Relaxed structures: Na4SrTe2F2

In Na4SrTe2F2, every Te atom was replaced by S or Se. Each began in the structure of Na4SrTe2F2, and the atoms and the lattice relaxed within its symmetry.

Na4SrSe2F2 (P4/mmm), held on the lattice of Na4SrTe2F2, relaxed in PBE+D3(BJ) (Quantum ESPRESSO):
{"group": "P4/mmm", "cell": {"a": 4.561, "c": 12.88}, "sites": [["F", "2g", 0, 0, 0.1755], ["Na", "4i", 0, 0.5, 0.131], ["Se", "1b", 0, 0, 0.5], ["Se", "1c", 0.5, 0.5, 0], ["Sr", "1d", 0.5, 0.5, 0.5]]}
